Relaxed surfaces of La6F6PAs2 (P-31m)

Miller indices refer to the conventional cell with roughly a = 7.3 Å, c = 7.1 Å. A slab's termination, or an adsorbate's site, needn't be the most stable one. Unless it was free, the lattice is the bulk crystal's, which may come from another functional.

A (0001) slab (4 As, 12 F, 12 La and 2 P atoms), relaxed in r2SCAN:
30
Lattice="7.2577 0 0 -3.6289 6.2854 0 0 0 28.2273" pbc="T T F"
F 2.434 0 7.854
F -1.217 2.108 7.854
F 2.412 4.178 7.854
La 4.892 0 8.863
La 1.183 2.048 8.863
La -2.446 4.237 8.863
P 0 0 10.55
As 3.629 2.095 10.602
As 0 4.19 10.602
La 2.315 0 12.354
La -1.158 2.005 12.354
La 2.471 4.28 12.354
F 4.759 0 13.361
F 1.249 2.164 13.361
F -2.38 4.122 13.361
F 2.499 0 14.867
F -1.249 2.164 14.867
F 2.38 4.122 14.867
La 4.942 0 15.874
La 1.158 2.005 15.874
La -2.471 4.28 15.874
As 3.629 2.095 17.625
As 0 4.19 17.625
P 0 0 17.677
La 2.365 0 19.364
La -1.183 2.048 19.364
La 2.446 4.237 19.364
F 4.824 0 20.373
F 1.217 2.108 20.373
F -2.412 4.178 20.373

A (0001) slab with As2F4La6P beyond the crystal's formula (8 As, 22 F, 24 La and 4 P atoms), relaxed in r2SCAN:
58
Lattice="7.2577 0 0 0 12.5708 0 0 0 28.2273" pbc="T T F"
F 2.441 4.09 7.848
F 2.441 8.481 7.848
F 2.426 0 7.887
F 6.008 2.04 7.86
F 6.008 10.531 7.86
La 4.771 4.127 8.846
La 1.433 6.285 8.794
La 4.771 8.444 8.846
La 4.87 0 8.876
La 1.165 2.064 8.852
La 1.165 10.507 8.852
P 7.245 0 10.562
As 3.61 2.087 10.635
As 0.013 4.203 10.559
P 3.661 6.285 10.561
As 0.013 8.368 10.559
As 3.61 10.484 10.635
La 2.459 4.289 12.337
La 5.989 6.285 12.308
La 2.459 8.282 12.337
La 2.299 0 12.385
La 6.102 2.038 12.355
La 6.102 10.533 12.355
F 4.755 0 13.354
F 1.248 2.172 13.369
F 4.863 4.149 13.359
F 1.158 6.285 13.384
F 4.863 8.422 13.359
F 1.248 10.399 13.369
F 6.1 6.285 14.843
F 2.502 0 14.873
F 6.009 2.172 14.858
F 2.395 4.149 14.868
F 2.395 8.422 14.868
F 6.009 10.399 14.858
La 4.958 0 15.842
La 1.156 2.038 15.872
La 4.798 4.289 15.89
La 1.268 6.285 15.92
La 4.798 8.282 15.89
La 1.156 10.533 15.872
As 3.647 2.087 17.592
As 3.647 10.484 17.592
P 0.013 0 17.665
As 7.244 4.203 17.668
P 3.597 6.285 17.666
As 7.244 8.368 17.668
La 2.388 0 19.351
La 6.092 2.064 19.376
La 2.487 4.127 19.381
La 5.825 6.285 19.433
La 2.487 8.444 19.381
La 6.092 10.507 19.376
F 4.832 0 20.34
F 1.25 2.04 20.368
F 4.816 4.09 20.379
F 4.816 8.481 20.379
F 1.25 10.531 20.368

A (0001) slab with F2 beyond the crystal's formula (8 As, 26 F, 24 La and 4 P atoms), relaxed in r2SCAN:
62
Lattice="7.2577 0 0 0 12.5708 0 0 0 31.2412" pbc="T T F"
F 4.877 0 8.002
F 2.396 4.18 9.413
F 6.074 6.285 9.395
F 2.396 8.391 9.413
F 2.255 0 9.488
F 6.136 2.284 9.473
F 6.136 10.286 9.473
La 4.856 0 10.123
La 1.183 2.083 10.352
La 4.826 4.245 10.376
La 1.264 6.285 10.395
La 4.826 8.326 10.376
La 1.183 10.488 10.352
P 7.237 0 12.036
As 3.631 2.09 12.102
As 0.003 4.199 12.144
P 3.632 6.285 12.069
As 0.003 8.372 12.144
As 3.631 10.48 12.102
La 2.305 0 13.868
La 6.102 1.996 13.875
La 2.482 4.29 13.87
La 5.93 6.285 13.882
La 2.482 8.281 13.87
La 6.102 10.574 13.875
F 4.724 0 14.842
F 1.267 2.17 14.852
F 4.882 4.089 14.861
F 1.12 6.285 14.864
F 4.882 8.481 14.861
F 1.267 10.4 14.852
F 2.534 0 16.399
F 5.991 2.17 16.389
F 2.376 4.089 16.38
F 6.138 6.285 16.377
F 2.376 8.481 16.38
F 5.991 10.4 16.389
La 4.953 0 17.373
La 1.155 1.996 17.366
La 4.776 4.29 17.371
La 1.328 6.285 17.359
La 4.776 8.281 17.371
La 1.155 10.574 17.366
As 3.627 2.09 19.139
As 7.255 4.199 19.097
As 7.255 8.372 19.097
As 3.627 10.48 19.139
P 0.021 0 19.205
P 3.626 6.285 19.172
La 5.994 6.285 20.847
La 6.075 2.083 20.889
La 2.432 4.245 20.865
La 2.432 8.326 20.865
La 6.075 10.488 20.889
La 2.402 0 21.118
F 5.003 0 21.753
F 1.122 2.284 21.768
F 4.862 4.18 21.828
F 1.184 6.285 21.846
F 4.862 8.391 21.828
F 1.122 10.286 21.768
F 2.38 0 23.239

A (0001) slab with As2F4La6P beyond the crystal's formula (4 As, 10 F, 12 La and 2 P atoms), relaxed in r2SCAN:
28
Lattice="7.2577 0 0 -3.6289 6.2854 0 0 0 28.2273" pbc="T T F"
F 2.45 0.004 7.836
F 2.401 4.166 7.836
La 1.316 2.058 8.827
La -2.521 4.367 8.813
La 1.189 6.174 8.827
P -0.01 0.017 10.577
As 3.646 2.101 10.589
As -0.014 4.178 10.589
La 2.348 0.003 12.332
La -1.176 2.037 12.332
La 2.453 4.253 12.332
F 4.801 0 13.374
F 1.229 2.128 13.374
F -2.399 4.154 13.386
F -1.23 2.131 14.842
F 2.457 0 14.853
F 2.4 4.158 14.853
La 1.176 2.032 15.895
La -2.453 4.248 15.895
La 1.281 6.283 15.895
As 3.643 2.107 17.638
As -0.018 4.184 17.638
P -3.619 6.269 17.65
La 2.44 0.111 19.4
La -1.107 1.918 19.414
La 2.313 4.228 19.4
F 1.228 2.12 20.391
F 1.179 6.282 20.391

A (0001) slab with As2La6P beyond the crystal's formula (8 As, 18 F, 24 La and 4 P atoms), relaxed in r2SCAN:
54
Lattice="7.2577 0 0 0 12.5708 0 0 0 28.2273" pbc="T T F"
F 2.456 0.131 7.867
F 5.998 2.128 7.892
F 2.424 4.051 7.874
La 1.148 2.051 8.845
La 1.349 6.196 8.809
La 4.839 8.326 8.836
La 1.255 10.615 8.797
La 4.825 0.089 8.854
La 4.757 4.145 8.863
As 0.027 8.381 10.511
P 7.251 0.001 10.584
As 0.008 4.192 10.6
P 3.639 6.281 10.591
As 3.627 10.479 10.582
As 3.612 2.096 10.662
La 6.012 6.308 12.295
La 2.438 8.332 12.281
La 6.078 10.499 12.281
La 6.101 2.046 12.365
La 2.453 4.273 12.369
La 2.344 12.544 12.357
F 4.806 0.029 13.372
F 1.234 2.131 13.421
F 4.855 4.167 13.405
F 1.182 6.272 13.391
F 4.85 8.385 13.353
F 1.213 10.445 13.359
F 6.076 6.299 14.836
F 2.403 8.404 14.822
F 6.023 10.439 14.806
F 6.045 2.126 14.869
F 2.408 4.185 14.874
F 2.452 12.542 14.855
La 4.914 0.027 15.87
La 1.18 2.072 15.946
La 4.82 4.239 15.947
La 1.245 6.263 15.933
La 4.804 8.297 15.858
La 1.157 10.525 15.862
P 0.007 -0.001 17.644
As 3.631 2.091 17.645
P 3.618 6.29 17.637
As 7.249 8.379 17.627
As 3.646 10.475 17.565
As 7.231 4.19 17.717
La 6.003 1.955 19.43
La 2.419 4.245 19.392
La 5.908 6.375 19.418
La 2.501 8.426 19.364
La 6.11 10.52 19.382
La 2.433 12.481 19.374
F 1.26 10.443 20.335
F 4.834 8.52 20.354
F 4.802 12.44 20.36

A (0001) slab with As2La6P beyond the crystal's formula (4 As, 6 F, 12 La and 2 P atoms), relaxed in r2SCAN:
24
Lattice="7.2577 0 0 -3.6289 6.2854 0 0 0 26.2043" pbc="T T F"
La 4.9 0 7.833
La 1.179 2.042 7.833
La -2.45 4.243 7.833
P 0 0 9.605
As 3.629 2.095 9.58
As 0 4.19 9.58
La 2.383 0 11.302
La -1.192 2.064 11.302
La 2.437 4.221 11.302
F 4.836 0 12.385
F 1.211 2.097 12.385
F -2.418 4.188 12.385
F 2.421 0 13.819
F -1.211 2.097 13.819
F 2.418 4.188 13.819
La 4.874 0 14.903
La 1.192 2.064 14.903
La -2.437 4.221 14.903
P 0 0 16.6
As 3.629 2.095 16.624
As 0 4.19 16.624
La 2.358 0 18.372
La -1.179 2.042 18.372
La 2.45 4.243 18.372

A (0001) slab with F6La6P beyond the crystal's formula (6 As, 24 F, 24 La and 4 P atoms), relaxed in r2SCAN:
58
Lattice="7.2577 0 0 0 12.5708 0 0 0 28.2273" pbc="T T F"
F 6.313 2.239 7.943
F 2.385 4.33 7.906
F 5.993 6.123 7.929
F 2.371 8.276 7.856
F 6.063 10.509 7.858
F 3.648 1.961 8.116
La 5.041 0.03 8.776
La 4.796 4.126 8.841
La 1.309 2.136 8.875
La 1.214 6.282 8.897
La 4.766 8.354 8.882
La 1.134 10.387 8.852
P 0.055 0.007 10.54
As 3.633 10.527 10.549
P 3.62 6.261 10.552
As 7.218 8.375 10.65
As 7.252 4.157 10.655
La 2.487 8.337 12.341
La 6.066 10.613 12.325
La 6.207 1.969 12.411
La 2.465 4.334 12.425
La 5.922 6.266 12.381
La 2.32 12.508 12.355
F 4.702 0.157 13.34
F 1.405 2.128 13.333
F 4.791 3.976 13.339
F 4.896 8.449 13.339
F 1.224 10.403 13.33
F 1.122 6.304 13.353
F 6.034 2.168 14.897
F 2.362 4.122 14.888
F 6.136 6.266 14.875
F 2.467 8.595 14.888
F 5.853 10.442 14.894
F 2.556 12.413 14.887
La 1.336 6.304 15.846
La 4.792 8.237 15.802
La 1.051 10.602 15.817
La 4.937 0.063 15.873
La 1.192 1.957 15.903
La 4.77 4.234 15.886
As 0.04 4.196 17.578
As 0.006 8.414 17.572
As 3.624 2.043 17.679
P 3.638 6.31 17.675
P 7.203 12.564 17.687
La 2.492 4.217 19.346
La 6.044 6.288 19.33
La 6.124 2.184 19.375
La 2.462 8.445 19.386
La 5.948 10.434 19.353
La 2.217 12.541 19.451
F 3.61 10.61 20.111
F 1.265 6.448 20.298
F 4.872 8.24 20.321
F 0.945 10.332 20.284
F 1.195 2.062 20.369
F 4.887 4.295 20.372
